Relaxed point defects in Zr7O8N4 (P1)

Each is one defect in a periodic cell, named by the atoms that it adds and removes. Nearby atoms may have rearranged, and its site needn't be the most stable one. Unless it was free, the lattice is the bulk crystal's, which may come from another functional.

One interstitial Cu atom (CuN16O32Zr28), relaxed in r2SCAN with the lattice free:
77
Lattice="7.215 -6.2081 0.0039 7.209 1.2354 -6.0909 10.3997 4.9358 6.1232" pbc="T T T"
O 15.518 -3.456 -4.697
Zr 14.124 -1.987 -4.463
O 12.056 -1.791 -4.49
O 6.994 0.557 -4.082
O 13.09 0.874 -3.996
Zr 11.058 -0.051 -3.63
N 11.422 -4.235 -3.189
N 9.134 -0.618 -3.17
N 15.23 -0.64 -3.222
N 10.382 1.902 -3.177
Zr 9.383 -4.629 -2.744
Zr 8.354 1.513 -2.703
Zr 14.615 1.775 -2.711
O 14.074 -3.089 -2.512
O 7.858 -2.897 -2.477
O 13.086 3.374 -2.452
Cu 13.326 -0.441 -2.409
Zr 5.893 -2.947 -1.678
N 11.567 -0.971 -1.71
Zr 11.105 3.238 -1.697
Zr 12.156 -3.012 -1.63
N 17.596 -0.973 -1.638
N 5.225 -0.937 -1.637
Zr 9.07 -1.397 -1.229
Zr 15.42 -1.407 -1.184
Zr 21.531 -1.34 -1.22
N 9.003 -5.711 -0.981
O 9.073 2.899 -0.969
O 15.283 2.955 -0.965
O 10.085 -3.263 -0.942
N 7.985 0.474 -0.898
N 20.372 0.486 -0.918
N 14.176 0.552 -0.92
O 6.111 -4.458 -0.153
O 5.093 1.769 -0.068
O 11.294 1.769 -0.117
O 17.478 1.759 -0.077
O 12.433 4.228 -0.051
O 7.251 -1.987 -0.02
O 13.51 -1.985 -0.017
Zr 6.2 -0.029 0.044
Zr 18.592 -0.038 0.029
O 18.675 4.186 -0.031
Zr 17.619 6.124 0.018
Zr 12.355 -0.021 0.095
O 10.031 -0.564 0.501
O 3.703 -0.543 0.504
O 16.153 -0.538 0.569
O 22.353 -0.543 0.562
Zr 10.255 -4.786 0.674
Zr 9.241 1.427 0.697
Zr 15.411 1.418 0.69
Zr 21.607 1.418 0.694
O 19.688 1.63 1.449
O 13.458 1.572 1.457
O 7.346 1.761 1.467
Zr 13.104 -2.949 1.739
Zr 12.108 3.173 1.696
Zr 18.277 3.163 1.734
O 11.02 -3.117 1.834
O 16.215 3.104 1.793
O 10.052 3.152 1.75
O 12.156 -0.697 2.083
O 18.388 -0.607 2.053
Zr 10.055 -1.31 2.553
Zr 16.378 -1.28 2.596
Zr 15.353 4.927 2.581
N 14.382 -1.787 2.921
N 9.452 0.699 2.908
N 15.614 0.693 2.923
N 13.369 4.371 2.854
Zr 13.58 0.305 3.378
O 12.066 2.085 3.612
Zr 10.147 1.997 4.464
N 9.448 3.981 4.462
Zr 13.322 3.581 4.805
O 14.254 1.656 5.101
